Relaxed surfaces of MoF3 (Cmcm)

Miller indices refer to the conventional cell with roughly a = 7.8 Å, b = 13.5 Å, c = 7.9 Å. A slab's termination, or an adsorbate's site, needn't be the most stable one. Unless it was free, the lattice is the bulk crystal's, which may come from another functional.

A (110) slab (72 F and 24 Mo atoms), relaxed in r2SCAN+U with the first 24 atoms held:
96
Lattice="7.8497 0 0 0 15.5315 0 0 0 28.1695" pbc="T T F"
F 4.386 2.805 12.574
F 7.388 2.805 12.574
F 0.431 5.531 12.636
F 3.494 5.531 12.636
F 4.386 10.57 12.574
F 7.388 10.57 12.574
F 0.431 13.297 12.636
F 3.494 13.297 12.636
F 1.962 3.497 14.031
F 1.962 11.263 14.031
Mo 0 4.127 14.085
Mo 3.925 4.127 14.085
F 5.887 4.758 14.141
Mo 0 11.893 14.085
Mo 3.925 11.893 14.085
F 5.887 12.524 14.141
F 4.372 2.702 15.511
F 7.402 2.702 15.511
F 4.372 10.468 15.511
F 7.402 10.468 15.511
F 0.461 5.457 15.588
F 3.464 5.457 15.588
F 0.461 13.222 15.588
F 3.464 13.222 15.588
F 5.737 0.18 6.675
F 6.038 7.946 6.675
Mo 5.963 0.191 8.538
Mo 5.812 7.957 8.538
F 4.245 1.448 8.745
F 7.609 1.532 8.682
F 4.365 6.471 8.717
F 7.529 9.214 8.745
F 4.165 9.298 8.682
F 7.409 14.237 8.717
F 7.275 6.489 8.78
F 4.499 14.255 8.78
F 0.527 4.095 10.159
F 3.39 4.075 10.165
F 0.535 11.841 10.165
F 3.397 11.861 10.159
F 5.879 2.743 10.309
F 5.895 10.509 10.309
F 1.964 6.572 10.372
F 1.961 14.338 10.372
Mo 3.956 2.153 10.646
Mo 7.807 2.188 10.62
Mo 7.819 9.919 10.646
Mo 3.968 9.954 10.62
Mo 0 6.017 10.679
Mo 3.918 5.991 10.655
Mo 0.007 13.757 10.655
Mo 3.925 13.783 10.679
F 7.157 0.206 10.922
F 1.947 1.69 10.943
F 4.617 7.971 10.922
F 1.977 9.456 10.943
F 5.883 5.469 11.021
F 5.892 13.235 11.021
F 4.437 0.204 11.174
F 7.338 7.97 11.174
F 0.524 0.297 16.953
F 3.4 8.063 16.953
F 1.974 2.797 17.128
F 1.951 10.563 17.128
F 5.907 6.586 17.218
F 5.868 14.352 17.218
F 3.211 0.3 17.271
F 0.714 8.066 17.271
Mo 0.007 2.244 17.472
Mo 3.939 2.279 17.503
Mo 0.046 6.082 17.541
Mo 3.896 6.125 17.51
Mo 3.918 10.01 17.472
Mo 7.836 10.044 17.503
Mo 3.879 13.848 17.541
Mo 0.029 13.89 17.51
F 5.892 1.697 17.791
F 5.883 9.462 17.791
F 1.974 5.526 17.851
F 1.951 13.292 17.851
F 4.457 4.199 17.963
F 7.339 4.17 17.97
F 4.435 11.936 17.97
F 7.317 11.964 17.963
F 0.593 1.783 19.37
F 3.502 1.804 19.446
F 3.603 6.84 19.406
F 3.331 9.549 19.37
F 0.423 9.57 19.446
F 0.322 14.606 19.406
F 0.232 6.732 19.48
F 3.693 14.498 19.48
Mo 2.056 0.316 19.617
Mo 1.868 8.082 19.617
F 1.797 0.33 21.476
F 2.127 8.096 21.476

A (110) slab (72 F and 24 Mo atoms), relaxed in r2SCAN+U with the first 40 atoms held:
96
Lattice="7.8497 0 0 0 15.5315 0 0 0 26.7995" pbc="T T F"
F 4.386 6.565 11.147
F 7.388 6.565 11.147
F 4.386 14.331 11.147
F 7.388 14.331 11.147
F 0.431 1.526 11.21
F 3.494 1.526 11.21
F 0.431 9.292 11.21
F 3.494 9.292 11.21
F 1.962 7.257 12.604
F 1.962 15.023 12.604
Mo 0 0.122 12.658
Mo 3.925 0.122 12.658
F 5.887 0.752 12.715
Mo 0 7.887 12.658
Mo 3.925 7.887 12.658
F 5.887 8.518 12.715
F 4.372 6.462 14.085
F 7.402 6.462 14.085
F 4.372 14.228 14.085
F 7.402 14.228 14.085
F 0.461 1.451 14.162
F 3.464 1.451 14.162
F 0.461 9.217 14.162
F 3.464 9.217 14.162
F 5.887 2.391 15.473
F 0.448 4.071 15.495
F 3.477 4.071 15.495
F 5.887 10.157 15.473
F 0.448 11.837 15.495
F 3.477 11.837 15.495
F 1.962 6.571 15.717
F 1.962 14.336 15.717
Mo 0 6.008 16.047
Mo 3.925 6.008 16.047
Mo 0 13.774 16.047
Mo 3.925 13.774 16.047
Mo 0 2.133 16.051
Mo 3.925 2.133 16.051
Mo 0 9.899 16.051
Mo 3.925 9.899 16.051
F 4.349 2.672 7.465
F 7.423 2.674 7.466
F 0.412 5.49 7.518
F 3.511 5.49 7.519
F 4.352 10.44 7.466
F 7.426 10.438 7.465
F 0.414 13.256 7.519
F 3.513 13.256 7.518
F 5.886 6.241 8.751
F 5.888 14.007 8.751
F 0.404 0.099 8.882
F 3.521 0.099 8.883
F 0.404 7.865 8.883
F 3.521 7.865 8.882
F 1.963 2.677 9.002
F 1.962 10.443 9.002
Mo 3.94 2.133 9.238
Mo 7.835 2.133 9.238
Mo 0.004 5.971 9.228
Mo 3.919 5.972 9.229
Mo 3.94 9.899 9.238
Mo 7.835 9.899 9.238
Mo 0.006 13.737 9.229
Mo 3.921 13.737 9.228
F 5.887 1.55 9.637
F 5.887 9.315 9.637
F 4.318 4.149 9.843
F 7.456 4.148 9.844
F 1.962 5.746 9.806
F 4.319 11.914 9.844
F 7.456 11.915 9.843
F 1.963 13.512 9.806
F 4.433 0.182 16.4
F 7.342 0.182 16.4
F 5.887 5.423 16.365
F 4.433 7.948 16.4
F 7.342 7.948 16.4
F 5.887 13.189 16.365
F 1.962 1.737 16.524
F 1.962 9.503 16.524
F 4.384 2.235 18.082
F 7.391 2.235 18.082
F 1.963 3.845 18.112
F 0.378 6.164 18.096
F 3.547 6.164 18.096
F 4.383 10.001 18.082
F 7.391 10.001 18.082
F 1.962 11.611 18.112
F 0.378 13.93 18.096
F 3.546 13.93 18.096
Mo 3.946 4.196 18.611
Mo 7.829 4.196 18.611
Mo 3.946 11.962 18.611
Mo 7.828 11.962 18.611
F 5.887 4.568 19.244
F 5.887 12.334 19.244

A (001) slab (72 F and 24 Mo atoms), relaxed in r2SCAN+U:
96
Lattice="7.8876 0 0 0 13.3796 0 0 0 30.2794" pbc="T T F"
F 5.536 9.798 7.271
F 1.727 2.714 7.443
F 5.033 1.572 8.094
F 6.467 5.067 8.747
F 0.129 10.537 8.663
F 2.827 11.986 8.71
F 1.339 5.213 8.815
F 5.655 12.156 9.032
Mo 5.996 10.113 9.121
F 3.876 3.812 9.173
Mo 7.795 6.582 9.183
Mo 2.061 10.135 9.172
Mo 1.887 3.228 9.289
F 6.368 8.033 9.329
F 1.303 8.166 9.274
Mo 4.17 0.14 9.427
Mo 5.78 3.129 9.424
F 7.771 2.651 9.597
F 3.996 9.668 9.6
F 2.561 1.338 9.835
F 5.295 1.459 10.505
F 0.06 6.143 11.124
F 1.651 10.464 11.092
F 6.409 10.449 11.178
F 2.175 3.838 11.322
F 5.896 4.023 11.279
F 3.839 12.606 11.268
F 6.485 8.047 12.657
F 1.503 8.054 12.662
F 3.988 9.625 12.656
F 2.509 1.363 12.831
F 0.039 2.871 12.887
F 5.425 1.376 13.032
Mo 2.018 9.998 13.113
Mo 5.97 9.998 13.116
Mo 0.05 6.678 13.156
Mo 3.952 13.334 13.227
Mo 2.005 3.319 13.267
Mo 5.971 3.35 13.256
F 3.988 3.78 13.621
F 0.054 10.367 13.583
F 2.473 11.944 13.595
F 5.41 11.925 13.586
F 1.462 5.275 13.657
F 6.487 5.311 13.652
F 0.053 7.275 15.117
F 2.312 9.499 15.066
F 5.62 9.515 15.092
F 3.928 0.583 15.205
F 6.266 2.835 15.227
F 1.689 2.795 15.26
F 3.942 3.678 16.738
F 1.494 5.239 16.742
F 6.446 5.248 16.712
F 0.004 10.466 16.699
F 2.502 11.985 16.654
F 5.367 11.982 16.68
Mo 0.028 6.643 17.094
Mo 1.99 10.019 17.059
Mo 5.912 10.029 17.064
Mo 1.981 3.3 17.211
Mo 5.916 3.315 17.203
Mo 3.934 13.367 17.167
F 6.41 8.037 17.286
F 3.954 9.564 17.439
F 1.451 8.072 17.476
F 5.378 1.368 17.642
F 2.475 1.353 17.687
F 0.008 2.935 17.665
F 1.819 10.538 19.004
F 5.995 10.706 19.039
F 5.469 3.764 19.141
F 0.144 5.914 19.052
F 2.347 3.772 19.232
F 3.941 12.831 19.198
F 6.596 8.154 19.808
F 1.422 8.036 20.507
F 7.883 2.979 20.71
F 4.115 9.34 20.718
Mo 7.705 6.828 20.893
Mo 6.107 9.817 20.897
F 5.472 1.369 21.004
Mo 2.115 9.921 21.034
F 2.657 1.456 21.069
Mo 1.929 3.44 21.149
Mo 4.078 13.268 21.141
Mo 5.888 3.436 21.197
F 0.123 10.5 21.156
F 6.191 5.49 21.284
F 2.637 11.912 21.531
F 1.155 5.289 21.585
F 5.404 11.75 21.55
F 3.863 3.836 21.661
F 6.847 8.259 22.228
F 2.286 9.409 22.879
F 6.371 3.138 23.044

A (010) slab (36 F and 12 Mo atoms), relaxed in r2SCAN+U with the first 20 atoms held:
48
Lattice="7.8876 0 0 0 7.8497 0 0 0 27.9762" pbc="T T F"
F 1.611 1.962 11.519
F 6.291 1.962 11.53
F 0.004 4.386 11.663
F 0.004 7.388 11.663
Mo 1.978 0 12.035
Mo 5.922 0 12.044
Mo 1.978 3.925 12.035
Mo 5.922 3.925 12.044
F 3.948 0.461 12.416
F 3.948 3.464 12.416
F 2.347 5.887 12.549
F 5.555 5.887 12.56
F 1.443 0.431 13.98
F 6.427 0.448 13.996
F 1.443 3.494 13.98
F 6.427 3.477 13.996
F 0 5.887 14.732
Mo 7.887 0 15.384
Mo 7.887 3.925 15.384
F 0 1.962 16.037
F 4.908 0.597 7.086
F 2.984 3.33 7.087
F 3.952 5.888 8.016
Mo 4.001 0.012 8.652
Mo 3.89 3.916 8.652
F 3.941 1.964 9.342
F 2.544 4.396 10.092
F 5.34 4.375 10.126
F 2.528 7.391 10.105
F 5.323 7.397 10.111
F 1.347 4.419 16.847
F 6.529 4.438 16.835
F 6.527 7.337 16.834
F 1.345 7.355 16.848
F 3.945 4.275 17.617
F 3.943 7.499 17.617
F 5.644 1.962 18.049
F 2.249 1.962 18.054
Mo 2.19 3.93 18.634
Mo 5.705 3.929 18.631
Mo 2.189 7.845 18.634
Mo 5.704 7.845 18.63
F 7.884 0.195 19.159
F 7.886 3.73 19.159
F 2.142 5.887 19.248
F 5.75 5.887 19.244
F 3.946 0.347 19.906
F 3.948 3.577 19.906
